Relaxed structures from a DFT study of an adlayer of atomic I on Co/Si-terminated CoSi2(110)

They can include metastable forms and reference structures, such as a clean host or a free molecule. Learned potentials proposed many of the starting structures, and made any amorphous part.

A slab (Co30ISi60), relaxed in rev-vdW-DF2 with the first 54 atoms held:
91
Lattice="11.3475 0 0 -3.7825 10.6985 0 0 0 22.5" pbc="T T F"
Co 0 0 6
Si 6.935 0.446 6
Si 9.456 1.337 6
Co 5.043 1.783 6
Si 0.63 2.229 6
Si 3.152 3.12 6
Co -1.261 3.566 6
Si 5.674 4.012 6
Si 8.195 4.904 6
Co 3.783 5.349 6
Si -0.63 5.795 6
Si 1.891 6.687 6
Co -2.522 7.132 6
Si 4.413 7.578 6
Si 6.935 8.47 6
Co 2.522 8.915 6
Si -1.891 9.361 6
Si 0.63 10.253 6
Si 1.261 0.446 7.891
Co 8.195 0.892 7.891
Si 3.783 1.337 7.891
Si 6.304 2.229 7.891
Co 1.891 2.675 7.891
Si 8.826 3.12 7.891
Si 0 4.012 7.891
Co 6.935 4.458 7.891
Si 2.522 4.904 7.891
Si 5.043 5.795 7.891
Co 0.63 6.241 7.891
Si 7.565 6.687 7.891
Si -1.261 7.578 7.891
Co 5.674 8.024 7.891
Si 1.261 8.47 7.891
Si 3.782 9.361 7.891
Co -0.63 9.807 7.891
Si 6.304 10.253 7.891
Co 0 0 9.783
Si 6.935 0.446 9.783
Si 9.456 1.337 9.783
Co 5.043 1.783 9.783
Si 0.63 2.229 9.783
Si 3.152 3.12 9.783
Co -1.261 3.566 9.783
Si 5.674 4.012 9.783
Si 8.195 4.904 9.783
Co 3.783 5.349 9.783
Si -0.63 5.795 9.783
Si 1.891 6.687 9.783
Co -2.522 7.132 9.783
Si 4.413 7.578 9.783
Si 6.935 8.47 9.783
Co 2.522 8.915 9.783
Si -1.891 9.361 9.783
Si 0.63 10.253 9.783
Co 1.898 2.679 11.614
Co 0.65 6.233 11.619
Co -0.644 9.809 11.602
Si 1.256 0.456 11.693
Co 8.21 0.906 11.656
Si 3.784 1.335 11.691
Si 6.302 2.201 11.671
Si 8.853 3.129 11.703
Si 0.007 4.011 11.696
Co 6.933 4.47 11.713
Si 2.55 4.903 11.724
Si 5.026 5.795 11.685
Si 7.588 6.697 11.697
Si -1.242 7.573 11.681
Co 5.664 8.023 11.743
Si 1.251 8.468 11.681
Si 3.762 9.397 11.663
Si 6.322 10.267 11.694
Si 5.605 3.902 13.443
Si 6.922 0.435 13.523
Si 9.484 1.347 13.519
Si 8.308 4.932 13.485
Si 4.277 7.598 13.482
Si 7.061 8.518 13.468
Co 2.481 8.936 13.535
Si 0.559 10.226 13.536
Co 0.026 0.032 13.572
Co 5.038 1.743 13.562
Si 0.711 2.263 13.565
Si 3.099 3.073 13.571
Co -1.217 3.567 13.576
Co 3.813 5.301 13.601
Si -0.543 5.81 13.571
Si 1.848 6.679 13.576
Co -2.458 7.149 13.554
Si -1.826 9.4 13.566
I 5.05 6.3 15.721

A slab (Co30ISi60), relaxed in rev-vdW-DF2 with the first 54 atoms held:
91
Lattice="11.3475 0 0 -3.7825 10.6985 0 0 0 22.5" pbc="T T F"
Co 0 0 6
Si 6.935 0.446 6
Si 9.456 1.337 6
Co 5.043 1.783 6
Si 0.63 2.229 6
Si 3.152 3.12 6
Co -1.261 3.566 6
Si 5.674 4.012 6
Si 8.195 4.904 6
Co 3.783 5.349 6
Si -0.63 5.795 6
Si 1.891 6.687 6
Co -2.522 7.132 6
Si 4.413 7.578 6
Si 6.935 8.47 6
Co 2.522 8.915 6
Si -1.891 9.361 6
Si 0.63 10.253 6
Si 1.261 0.446 7.891
Co 8.195 0.892 7.891
Si 3.783 1.337 7.891
Si 6.304 2.229 7.891
Co 1.891 2.675 7.891
Si 8.826 3.12 7.891
Si 0 4.012 7.891
Co 6.935 4.458 7.891
Si 2.522 4.904 7.891
Si 5.043 5.795 7.891
Co 0.63 6.241 7.891
Si 7.565 6.687 7.891
Si -1.261 7.578 7.891
Co 5.674 8.024 7.891
Si 1.261 8.47 7.891
Si 3.782 9.361 7.891
Co -0.63 9.807 7.891
Si 6.304 10.253 7.891
Co 0 0 9.783
Si 6.935 0.446 9.783
Si 9.456 1.337 9.783
Co 5.043 1.783 9.783
Si 0.63 2.229 9.783
Si 3.152 3.12 9.783
Co -1.261 3.566 9.783
Si 5.674 4.012 9.783
Si 8.195 4.904 9.783
Co 3.783 5.349 9.783
Si -0.63 5.795 9.783
Si 1.891 6.687 9.783
Co -2.522 7.132 9.783
Si 4.413 7.578 9.783
Si 6.935 8.47 9.783
Co 2.522 8.915 9.783
Si -1.891 9.361 9.783
Si 0.63 10.253 9.783
Co 8.209 0.89 11.603
Co 6.914 4.467 11.619
Co 5.67 8.019 11.615
Si 1.243 0.435 11.692
Si 3.801 1.304 11.661
Si 6.316 2.232 11.676
Co 1.901 2.678 11.743
Si 8.806 3.126 11.68
Si -0.025 4.001 11.697
Si 2.541 4.908 11.688
Si 5.014 5.797 11.725
Co 0.631 6.226 11.706
Si 7.561 6.687 11.695
Si -1.285 7.567 11.701
Si 1.264 8.492 11.67
Si 3.783 9.361 11.69
Co -0.644 9.793 11.665
Si 6.308 10.242 11.692
Si 1.946 6.789 13.446
Si 6.997 0.467 13.535
Co 5.086 1.773 13.527
Si 0.503 2.183 13.468
Si 3.286 3.106 13.482
Si -0.735 5.767 13.489
Si -1.937 9.346 13.508
Si 0.668 10.271 13.509
Si 9.387 1.301 13.565
Co 10.022 3.551 13.554
Si 5.714 4.027 13.577
Si 8.106 4.886 13.572
Co 3.751 5.404 13.609
Co 8.786 7.127 13.573
Si 4.472 7.622 13.568
Si 6.862 8.437 13.565
Co 2.534 8.944 13.56
Co 7.536 10.672 13.57
I 2.526 4.392 15.726

A slab (Co30I2Si60), relaxed in rev-vdW-DF2 with the first 54 atoms held:
92
Lattice="11.3475 0 0 -3.7825 10.6985 0 0 0 22.5" pbc="T T F"
Co 0 0 6
Si 6.935 0.446 6
Si 9.456 1.337 6
Co 5.043 1.783 6
Si 0.63 2.229 6
Si 3.152 3.12 6
Co -1.261 3.566 6
Si 5.674 4.012 6
Si 8.195 4.904 6
Co 3.783 5.349 6
Si -0.63 5.795 6
Si 1.891 6.687 6
Co -2.522 7.132 6
Si 4.413 7.578 6
Si 6.935 8.47 6
Co 2.522 8.915 6
Si -1.891 9.361 6
Si 0.63 10.253 6
Si 1.261 0.446 7.891
Co 8.195 0.892 7.891
Si 3.783 1.337 7.891
Si 6.304 2.229 7.891
Co 1.891 2.675 7.891
Si 8.826 3.12 7.891
Si 0 4.012 7.891
Co 6.935 4.458 7.891
Si 2.522 4.904 7.891
Si 5.043 5.795 7.891
Co 0.63 6.241 7.891
Si 7.565 6.687 7.891
Si -1.261 7.578 7.891
Co 5.674 8.024 7.891
Si 1.261 8.47 7.891
Si 3.782 9.361 7.891
Co -0.63 9.807 7.891
Si 6.304 10.253 7.891
Co 0 0 9.783
Si 6.935 0.446 9.783
Si 9.456 1.337 9.783
Co 5.043 1.783 9.783
Si 0.63 2.229 9.783
Si 3.152 3.12 9.783
Co -1.261 3.566 9.783
Si 5.674 4.012 9.783
Si 8.195 4.904 9.783
Co 3.783 5.349 9.783
Si -0.63 5.795 9.783
Si 1.891 6.687 9.783
Co -2.522 7.132 9.783
Si 4.413 7.578 9.783
Si 6.935 8.47 9.783
Co 2.522 8.915 9.783
Si -1.891 9.361 9.783
Si 0.63 10.253 9.783
Co 8.19 0.898 11.64
Co 1.896 2.668 11.639
Co 6.939 4.474 11.638
Co -0.635 9.79 11.638
Si 1.249 0.445 11.697
Si 3.789 1.349 11.668
Si 6.297 2.217 11.668
Si 8.837 3.121 11.698
Si -0.005 3.987 11.687
Si 2.57 4.866 11.681
Si 5.04 5.795 11.677
Co 0.651 6.229 11.731
Si 7.57 6.689 11.688
Si -1.266 7.575 11.688
Co 5.652 8.035 11.732
Si 1.264 8.47 11.676
Si 3.735 9.398 11.682
Si 6.309 10.277 11.687
Si 6.938 0.456 13.546
Si 9.417 1.305 13.541
Co 5.043 1.783 13.548
Si 0.671 2.261 13.543
Si 3.146 3.109 13.548
Si 5.726 3.934 13.492
Si -0.717 5.735 13.468
Si 1.996 6.623 13.494
Si 4.307 7.642 13.496
Si 7.022 8.529 13.468
Si 0.575 10.33 13.494
Co -0.002 0.036 13.576
Co 10.089 3.53 13.576
Si 8.189 4.876 13.552
Co 3.854 5.313 13.589
Co -2.521 7.133 13.551
Co 2.448 8.952 13.588
Si -1.884 9.39 13.552
I 5.034 6.297 15.733
I 1.271 7.971 15.732

A slab (Co30I2Si60), relaxed in rev-vdW-DF2 with the first 54 atoms held:
92
Lattice="11.3475 0 0 -3.7825 10.6985 0 0 0 22.5" pbc="T T F"
Co 0 0 6
Si 6.935 0.446 6
Si 9.456 1.337 6
Co 5.043 1.783 6
Si 0.63 2.229 6
Si 3.152 3.12 6
Co -1.261 3.566 6
Si 5.674 4.012 6
Si 8.195 4.904 6
Co 3.783 5.349 6
Si -0.63 5.795 6
Si 1.891 6.687 6
Co -2.522 7.132 6
Si 4.413 7.578 6
Si 6.935 8.47 6
Co 2.522 8.915 6
Si -1.891 9.361 6
Si 0.63 10.253 6
Si 1.261 0.446 7.891
Co 8.195 0.892 7.891
Si 3.783 1.337 7.891
Si 6.304 2.229 7.891
Co 1.891 2.675 7.891
Si 8.826 3.12 7.891
Si 0 4.012 7.891
Co 6.935 4.458 7.891
Si 2.522 4.904 7.891
Si 5.043 5.795 7.891
Co 0.63 6.241 7.891
Si 7.565 6.687 7.891
Si -1.261 7.578 7.891
Co 5.674 8.024 7.891
Si 1.261 8.47 7.891
Si 3.782 9.361 7.891
Co -0.63 9.807 7.891
Si 6.304 10.253 7.891
Co 0 0 9.783
Si 6.935 0.446 9.783
Si 9.456 1.337 9.783
Co 5.043 1.783 9.783
Si 0.63 2.229 9.783
Si 3.152 3.12 9.783
Co -1.261 3.566 9.783
Si 5.674 4.012 9.783
Si 8.195 4.904 9.783
Co 3.783 5.349 9.783
Si -0.63 5.795 9.783
Si 1.891 6.687 9.783
Co -2.522 7.132 9.783
Si 4.413 7.578 9.783
Si 6.935 8.47 9.783
Co 2.522 8.915 9.783
Si -1.891 9.361 9.783
Si 0.63 10.253 9.783
Co 8.182 0.909 11.636
Co 1.897 2.667 11.647
Co 5.669 8.033 11.644
Co -0.618 9.79 11.647
Si 1.248 0.451 11.666
Si 3.793 1.337 11.695
Si 6.29 2.226 11.693
Si 8.834 3.121 11.677
Si -0.009 3.961 11.679
Co 6.949 4.472 11.726
Si 2.534 4.892 11.683
Si 5.033 5.807 11.682
Co 0.617 6.226 11.728
Si 7.574 6.737 11.678
Si -1.268 7.576 11.675
Si 1.278 8.472 11.693
Si 3.774 9.364 11.695
Si 6.315 10.251 11.666
Co 11.344 0.003 13.547
Si 6.956 0.454 13.537
Si 9.463 1.248 13.495
Si 0.633 2.226 13.539
Si 3.131 3.115 13.549
Si 5.591 3.978 13.473
Si 8.235 5.01 13.494
Si -0.669 5.685 13.493
Si 1.98 6.723 13.472
Si 4.441 7.584 13.549
Si 6.931 8.473 13.54
Si -1.915 9.448 13.49
Si 0.625 10.249 13.527
Co 5.037 1.766 13.572
Co 10.06 3.5 13.586
Co 3.785 5.35 13.563
Co -2.494 7.196 13.581
Co 2.535 8.934 13.571
I 8.536 3.514 15.739
I -0.961 7.209 15.726

A slab (Co30I2Si60), relaxed in rev-vdW-DF2 with the first 54 atoms held:
92
Lattice="11.3475 0 0 -3.7825 10.6985 0 0 0 22.5" pbc="T T F"
Co 0 0 6
Si 6.935 0.446 6
Si 9.456 1.337 6
Co 5.043 1.783 6
Si 0.63 2.229 6
Si 3.152 3.12 6
Co -1.261 3.566 6
Si 5.674 4.012 6
Si 8.195 4.904 6
Co 3.783 5.349 6
Si -0.63 5.795 6
Si 1.891 6.687 6
Co -2.522 7.132 6
Si 4.413 7.578 6
Si 6.935 8.47 6
Co 2.522 8.915 6
Si -1.891 9.361 6
Si 0.63 10.253 6
Si 1.261 0.446 7.891
Co 8.195 0.892 7.891
Si 3.783 1.337 7.891
Si 6.304 2.229 7.891
Co 1.891 2.675 7.891
Si 8.826 3.12 7.891
Si 0 4.012 7.891
Co 6.935 4.458 7.891
Si 2.522 4.904 7.891
Si 5.043 5.795 7.891
Co 0.63 6.241 7.891
Si 7.565 6.687 7.891
Si -1.261 7.578 7.891
Co 5.674 8.024 7.891
Si 1.261 8.47 7.891
Si 3.782 9.361 7.891
Co -0.63 9.807 7.891
Si 6.304 10.253 7.891
Co 0 0 9.783
Si 6.935 0.446 9.783
Si 9.456 1.337 9.783
Co 5.043 1.783 9.783
Si 0.63 2.229 9.783
Si 3.152 3.12 9.783
Co -1.261 3.566 9.783
Si 5.674 4.012 9.783
Si 8.195 4.904 9.783
Co 3.783 5.349 9.783
Si -0.63 5.795 9.783
Si 1.891 6.687 9.783
Co -2.522 7.132 9.783
Si 4.413 7.578 9.783
Si 6.935 8.47 9.783
Co 2.522 8.915 9.783
Si -1.891 9.361 9.783
Si 0.63 10.253 9.783
Co 1.871 2.682 11.605
Co 0.623 6.229 11.621
Co -0.598 9.802 11.609
Si 1.282 0.438 11.676
Si 3.757 1.338 11.665
Si 6.276 2.255 11.667
Si 8.847 3.124 11.691
Si -0.028 4.006 11.727
Co 6.958 4.473 11.738
Si 2.515 4.904 11.688
Si 5.029 5.781 11.67
Si 7.566 6.731 11.665
Si -1.244 7.584 11.673
Co 5.654 8.04 11.677
Si 1.29 8.453 11.724
Si 3.749 9.351 11.705
Si 6.334 10.24 11.678
Co 8.175 0.889 11.762
Si 9.61 1.307 13.426
Si 6.776 0.446 13.485
Co 4.968 1.772 13.521
Si 5.553 3.967 13.468
Si 8.294 5.005 13.482
Co -2.481 7.17 13.529
Si 4.397 7.483 13.463
Si 7.003 8.478 13.506
Si -1.803 9.382 13.547
Si 0.708 2.241 13.561
Si 3.077 3.107 13.55
Co 10.101 3.513 13.621
Co 3.745 5.335 13.566
Si -0.582 5.821 13.58
Si 1.804 6.635 13.57
Co 2.547 8.836 13.631
Si 0.584 10.216 13.577
Co -3.716 10.69 13.553
I 8.508 3.574 15.744
I 3.717 9.919 15.754

A slab (Co30I3Si60), relaxed in rev-vdW-DF2 with the first 54 atoms held:
93
Lattice="11.3475 0 0 -3.7825 10.6985 0 0 0 22.5" pbc="T T F"
Co 0 0 6
Si 6.935 0.446 6
Si 9.456 1.337 6
Co 5.043 1.783 6
Si 0.63 2.229 6
Si 3.152 3.12 6
Co -1.261 3.566 6
Si 5.674 4.012 6
Si 8.195 4.904 6
Co 3.783 5.349 6
Si -0.63 5.795 6
Si 1.891 6.687 6
Co -2.522 7.132 6
Si 4.413 7.578 6
Si 6.935 8.47 6
Co 2.522 8.915 6
Si -1.891 9.361 6
Si 0.63 10.253 6
Si 1.261 0.446 7.891
Co 8.195 0.892 7.891
Si 3.783 1.337 7.891
Si 6.304 2.229 7.891
Co 1.891 2.675 7.891
Si 8.826 3.12 7.891
Si 0 4.012 7.891
Co 6.935 4.458 7.891
Si 2.522 4.904 7.891
Si 5.043 5.795 7.891
Co 0.63 6.241 7.891
Si 7.565 6.687 7.891
Si -1.261 7.578 7.891
Co 5.674 8.024 7.891
Si 1.261 8.47 7.891
Si 3.782 9.361 7.891
Co -0.63 9.807 7.891
Si 6.304 10.253 7.891
Co 0 0 9.783
Si 6.935 0.446 9.783
Si 9.456 1.337 9.783
Co 5.043 1.783 9.783
Si 0.63 2.229 9.783
Si 3.152 3.12 9.783
Co -1.261 3.566 9.783
Si 5.674 4.012 9.783
Si 8.195 4.904 9.783
Co 3.783 5.349 9.783
Si -0.63 5.795 9.783
Si 1.891 6.687 9.783
Co -2.522 7.132 9.783
Si 4.413 7.578 9.783
Si 6.935 8.47 9.783
Co 2.522 8.915 9.783
Si -1.891 9.361 9.783
Si 0.63 10.253 9.783
Co 8.21 0.872 11.636
Co 1.904 2.692 11.639
Co 0.64 6.251 11.631
Si 1.218 0.494 11.679
Si 3.777 1.349 11.669
Si 6.315 2.194 11.656
Si 8.845 3.124 11.664
Si 0.007 3.999 11.662
Co 6.932 4.455 11.74
Si 2.553 4.918 11.727
Si 5.03 5.782 11.683
Si 7.622 6.664 11.685
Si -1.25 7.573 11.657
Si 1.262 8.47 11.679
Si 3.771 9.373 11.671
Co -0.664 9.806 11.705
Si 6.328 10.256 11.694
Co 5.707 8.011 11.751
Si 4.292 7.595 13.424
Si 6.93 0.464 13.535
Si 9.418 1.414 13.48
Co 5.038 1.774 13.53
Co -1.221 3.553 13.547
Si 5.609 3.937 13.486
Si 8.32 4.937 13.485
Si -0.547 5.715 13.519
Si 7.072 8.435 13.492
Co 2.504 8.927 13.548
Si -1.968 9.461 13.512
Si 0.685 10.29 13.456
Co 11.3 0.062 13.611
Si 0.688 2.25 13.559
Si 3.136 3.098 13.564
Co 3.783 5.397 13.617
Si 1.853 6.676 13.557
Co -2.408 7.135 13.573
I -1.248 8.044 15.743
I 6.34 9.737 15.745
I 5.356 5.354 15.758

A slab (Co30I3Si60), relaxed in rev-vdW-DF2 with the first 54 atoms held:
93
Lattice="11.3475 0 0 -3.7825 10.6985 0 0 0 22.5" pbc="T T F"
Co 0 0 6
Si 6.935 0.446 6
Si 9.456 1.337 6
Co 5.043 1.783 6
Si 0.63 2.229 6
Si 3.152 3.12 6
Co -1.261 3.566 6
Si 5.674 4.012 6
Si 8.195 4.904 6
Co 3.783 5.349 6
Si -0.63 5.795 6
Si 1.891 6.687 6
Co -2.522 7.132 6
Si 4.413 7.578 6
Si 6.935 8.47 6
Co 2.522 8.915 6
Si -1.891 9.361 6
Si 0.63 10.253 6
Si 1.261 0.446 7.891
Co 8.195 0.892 7.891
Si 3.783 1.337 7.891
Si 6.304 2.229 7.891
Co 1.891 2.675 7.891
Si 8.826 3.12 7.891
Si 0 4.012 7.891
Co 6.935 4.458 7.891
Si 2.522 4.904 7.891
Si 5.043 5.795 7.891
Co 0.63 6.241 7.891
Si 7.565 6.687 7.891
Si -1.261 7.578 7.891
Co 5.674 8.024 7.891
Si 1.261 8.47 7.891
Si 3.782 9.361 7.891
Co -0.63 9.807 7.891
Si 6.304 10.253 7.891
Co 0 0 9.783
Si 6.935 0.446 9.783
Si 9.456 1.337 9.783
Co 5.043 1.783 9.783
Si 0.63 2.229 9.783
Si 3.152 3.12 9.783
Co -1.261 3.566 9.783
Si 5.674 4.012 9.783
Si 8.195 4.904 9.783
Co 3.783 5.349 9.783
Si -0.63 5.795 9.783
Si 1.891 6.687 9.783
Co -2.522 7.132 9.783
Si 4.413 7.578 9.783
Si 6.935 8.47 9.783
Co 2.522 8.915 9.783
Si -1.891 9.361 9.783
Si 0.63 10.253 9.783
Co 1.906 2.671 11.635
Si 3.75 9.375 11.646
Co -0.638 9.796 11.635
Si 1.254 0.453 11.693
Co 8.19 0.906 11.683
Si 3.798 1.35 11.683
Si 6.288 2.209 11.667
Si 8.85 3.126 11.696
Si 0.01 3.993 11.678
Co 6.928 4.459 11.726
Si 2.563 4.87 11.678
Si 5.027 5.826 11.662
Co 0.647 6.239 11.707
Si 7.577 6.697 11.683
Si -1.265 7.58 11.681
Co 5.663 8.04 11.728
Si 1.258 8.474 11.659
Si 6.324 10.276 11.689
Si 5.575 3.945 13.415
Si 6.909 0.356 13.471
Si 9.498 1.336 13.506
Si 8.279 4.927 13.487
Si -0.669 5.765 13.49
Si 1.971 6.629 13.481
Si 4.306 7.637 13.488
Si 7.026 8.527 13.473
Si -1.872 9.396 13.547
Si 0.564 10.308 13.503
Co 0.021 0.033 13.577
Co 5.056 1.74 13.583
Si 0.692 2.26 13.559
Si 3.117 3.11 13.568
Co -1.222 3.557 13.568
Co 3.827 5.33 13.598
Co -2.503 7.149 13.555
Co 2.446 8.927 13.563
I 6.336 2.6 15.711
I 4.968 6.353 15.739
I 1.254 8.053 15.723

A slab (Co30I3Si60), relaxed in rev-vdW-DF2 with the first 54 atoms held:
93
Lattice="11.3475 0 0 -3.7825 10.6985 0 0 0 22.5" pbc="T T F"
Co 0 0 6
Si 6.935 0.446 6
Si 9.456 1.337 6
Co 5.043 1.783 6
Si 0.63 2.229 6
Si 3.152 3.12 6
Co -1.261 3.566 6
Si 5.674 4.012 6
Si 8.195 4.904 6
Co 3.783 5.349 6
Si -0.63 5.795 6
Si 1.891 6.687 6
Co -2.522 7.132 6
Si 4.413 7.578 6
Si 6.935 8.47 6
Co 2.522 8.915 6
Si -1.891 9.361 6
Si 0.63 10.253 6
Si 1.261 0.446 7.891
Co 8.195 0.892 7.891
Si 3.783 1.337 7.891
Si 6.304 2.229 7.891
Co 1.891 2.675 7.891
Si 8.826 3.12 7.891
Si 0 4.012 7.891
Co 6.935 4.458 7.891
Si 2.522 4.904 7.891
Si 5.043 5.795 7.891
Co 0.63 6.241 7.891
Si 7.565 6.687 7.891
Si -1.261 7.578 7.891
Co 5.674 8.024 7.891
Si 1.261 8.47 7.891
Si 3.782 9.361 7.891
Co -0.63 9.807 7.891
Si 6.304 10.253 7.891
Co 0 0 9.783
Si 6.935 0.446 9.783
Si 9.456 1.337 9.783
Co 5.043 1.783 9.783
Si 0.63 2.229 9.783
Si 3.152 3.12 9.783
Co -1.261 3.566 9.783
Si 5.674 4.012 9.783
Si 8.195 4.904 9.783
Co 3.783 5.349 9.783
Si -0.63 5.795 9.783
Si 1.891 6.687 9.783
Co -2.522 7.132 9.783
Si 4.413 7.578 9.783
Si 6.935 8.47 9.783
Co 2.522 8.915 9.783
Si -1.891 9.361 9.783
Si 0.63 10.253 9.783
Co 8.217 0.889 11.637
Co 6.924 4.471 11.601
Si 1.242 0.443 11.686
Si 3.798 1.362 11.667
Si 6.324 2.216 11.656
Co 1.881 2.668 11.739
Si 8.819 3.12 11.676
Si -0.02 4.029 11.654
Si 2.574 4.88 11.683
Si 5.036 5.798 11.679
Co 0.665 6.243 11.724
Si 7.567 6.679 11.68
Si -1.258 7.549 11.669
Co 5.661 8.027 11.718
Si 1.278 8.473 11.675
Si 3.754 9.394 11.67
Co -0.635 9.806 11.7
Si 6.335 10.264 11.713
Si 0.696 10.345 13.442
Co 5.095 1.794 13.537
Si 0.525 2.267 13.5
Si 3.258 3.151 13.491
Co 10.046 3.558 13.539
Si 5.762 3.96 13.501
Si 8.147 4.864 13.538
Si -0.709 5.736 13.468
Si 1.997 6.627 13.504
Si 4.34 7.647 13.506
Si 6.983 8.48 13.5
Si -1.926 9.263 13.459
Si 6.985 0.457 13.558
Si 9.437 1.313 13.562
Co 3.87 5.337 13.609
Co 8.815 7.092 13.551
Co 2.496 8.942 13.569
Co -3.74 10.666 13.612
I 1.227 8.088 15.713
I 1.24 0.957 15.758
I 4.996 6.32 15.777

A slab (Co30I3Si60), relaxed in rev-vdW-DF2 with the first 54 atoms held:
93
Lattice="11.3475 0 0 -3.7825 10.6985 0 0 0 22.5" pbc="T T F"
Co 0 0 6
Si 6.935 0.446 6
Si 9.456 1.337 6
Co 5.043 1.783 6
Si 0.63 2.229 6
Si 3.152 3.12 6
Co -1.261 3.566 6
Si 5.674 4.012 6
Si 8.195 4.904 6
Co 3.783 5.349 6
Si -0.63 5.795 6
Si 1.891 6.687 6
Co -2.522 7.132 6
Si 4.413 7.578 6
Si 6.935 8.47 6
Co 2.522 8.915 6
Si -1.891 9.361 6
Si 0.63 10.253 6
Si 1.261 0.446 7.891
Co 8.195 0.892 7.891
Si 3.783 1.337 7.891
Si 6.304 2.229 7.891
Co 1.891 2.675 7.891
Si 8.826 3.12 7.891
Si 0 4.012 7.891
Co 6.935 4.458 7.891
Si 2.522 4.904 7.891
Si 5.043 5.795 7.891
Co 0.63 6.241 7.891
Si 7.565 6.687 7.891
Si -1.261 7.578 7.891
Co 5.674 8.024 7.891
Si 1.261 8.47 7.891
Si 3.782 9.361 7.891
Co -0.63 9.807 7.891
Si 6.304 10.253 7.891
Co 0 0 9.783
Si 6.935 0.446 9.783
Si 9.456 1.337 9.783
Co 5.043 1.783 9.783
Si 0.63 2.229 9.783
Si 3.152 3.12 9.783
Co -1.261 3.566 9.783
Si 5.674 4.012 9.783
Si 8.195 4.904 9.783
Co 3.783 5.349 9.783
Si -0.63 5.795 9.783
Si 1.891 6.687 9.783
Co -2.522 7.132 9.783
Si 4.413 7.578 9.783
Si 6.935 8.47 9.783
Co 2.522 8.915 9.783
Si -1.891 9.361 9.783
Si 0.63 10.253 9.783
Si 6.284 2.241 11.64
Co 1.868 2.689 11.603
Co 0.644 6.224 11.629
Co -0.611 9.808 11.601
Si 1.276 0.449 11.672
Si 3.745 1.342 11.652
Si 8.856 3.131 11.697
Si -0.024 4.01 11.729
Co 6.962 4.482 11.747
Si 2.543 4.9 11.717
Si 5.027 5.777 11.677
Si 7.578 6.732 11.669
Si -1.223 7.582 11.659
Co 5.647 8.03 11.746
Si 1.281 8.458 11.712
Si 3.745 9.381 11.679
Si 6.333 10.246 11.672
Co 8.182 0.899 11.753
Si 9.604 1.312 13.427
Si 5.575 3.895 13.406
Si 4.288 7.503 13.437
Si 6.771 0.456 13.476
Co 4.96 1.765 13.499
Si 8.317 5.008 13.477
Co -2.44 7.172 13.519
Si 7.072 8.507 13.463
Si -1.799 9.388 13.548
Co 0.069 0.009 13.554
Si 0.712 2.251 13.563
Si 3.062 3.08 13.559
Co -1.234 3.514 13.626
Co 3.793 5.277 13.613
Si -0.562 5.812 13.586
Si 1.836 6.643 13.577
Co 2.527 8.867 13.606
Si 0.577 10.234 13.558
I 8.519 3.595 15.747
I 5.067 6.257 15.716
I 3.613 9.99 15.76

A slab (Co30I4Si60), relaxed in rev-vdW-DF2 with the first 54 atoms held:
94
Lattice="11.3475 0 0 -3.7825 10.6985 0 0 0 22.5" pbc="T T F"
Co 0 0 6
Si 6.935 0.446 6
Si 9.456 1.337 6
Co 5.043 1.783 6
Si 0.63 2.229 6
Si 3.152 3.12 6
Co -1.261 3.566 6
Si 5.674 4.012 6
Si 8.195 4.904 6
Co 3.783 5.349 6
Si -0.63 5.795 6
Si 1.891 6.687 6
Co -2.522 7.132 6
Si 4.413 7.578 6
Si 6.935 8.47 6
Co 2.522 8.915 6
Si -1.891 9.361 6
Si 0.63 10.253 6
Si 1.261 0.446 7.891
Co 8.195 0.892 7.891
Si 3.783 1.337 7.891
Si 6.304 2.229 7.891
Co 1.891 2.675 7.891
Si 8.826 3.12 7.891
Si 0 4.012 7.891
Co 6.935 4.458 7.891
Si 2.522 4.904 7.891
Si 5.043 5.795 7.891
Co 0.63 6.241 7.891
Si 7.565 6.687 7.891
Si -1.261 7.578 7.891
Co 5.674 8.024 7.891
Si 1.261 8.47 7.891
Si 3.782 9.361 7.891
Co -0.63 9.807 7.891
Si 6.304 10.253 7.891
Co 0 0 9.783
Si 6.935 0.446 9.783
Si 9.456 1.337 9.783
Co 5.043 1.783 9.783
Si 0.63 2.229 9.783
Si 3.152 3.12 9.783
Co -1.261 3.566 9.783
Si 5.674 4.012 9.783
Si 8.195 4.904 9.783
Co 3.783 5.349 9.783
Si -0.63 5.795 9.783
Si 1.891 6.687 9.783
Co -2.522 7.132 9.783
Si 4.413 7.578 9.783
Si 6.935 8.47 9.783
Co 2.522 8.915 9.783
Si -1.891 9.361 9.783
Si 0.63 10.253 9.783
Co 1.892 2.69 11.642
Co 0.646 6.246 11.631
Si -1.245 7.566 11.644
Si 1.226 0.487 11.675
Co 8.22 0.887 11.72
Si 3.761 1.342 11.658
Si 6.301 2.198 11.661
Si 8.846 3.139 11.666
Si -0.007 4 11.679
Si 2.551 4.911 11.725
Si 5.019 5.779 11.69
Si 7.608 6.681 11.653
Co 5.696 8.007 11.743
Si 1.264 8.468 11.674
Si 3.767 9.365 11.665
Co -0.657 9.794 11.682
Si 6.337 10.226 11.674
Co 6.926 4.45 11.754
Si 9.564 1.406 13.417
Si 8.301 5.014 13.434
Si 4.293 7.6 13.43
Si 6.838 0.424 13.469
Co 4.995 1.765 13.521
Si 5.582 3.926 13.488
Si -0.542 5.742 13.519
Co -2.411 7.144 13.55
Si 7.075 8.431 13.482
Si -1.942 9.446 13.497
Si 0.645 10.274 13.484
Co 11.325 0.037 13.61
Si 0.683 2.246 13.568
Si 3.115 3.108 13.575
Co -1.249 3.609 13.58
Co 3.77 5.397 13.621
Si 1.854 6.667 13.551
Co 2.487 8.913 13.552
I 8.812 2.722 15.705
I -1.246 7.941 15.738
I 6.405 9.681 15.739
I 5.338 5.335 15.766
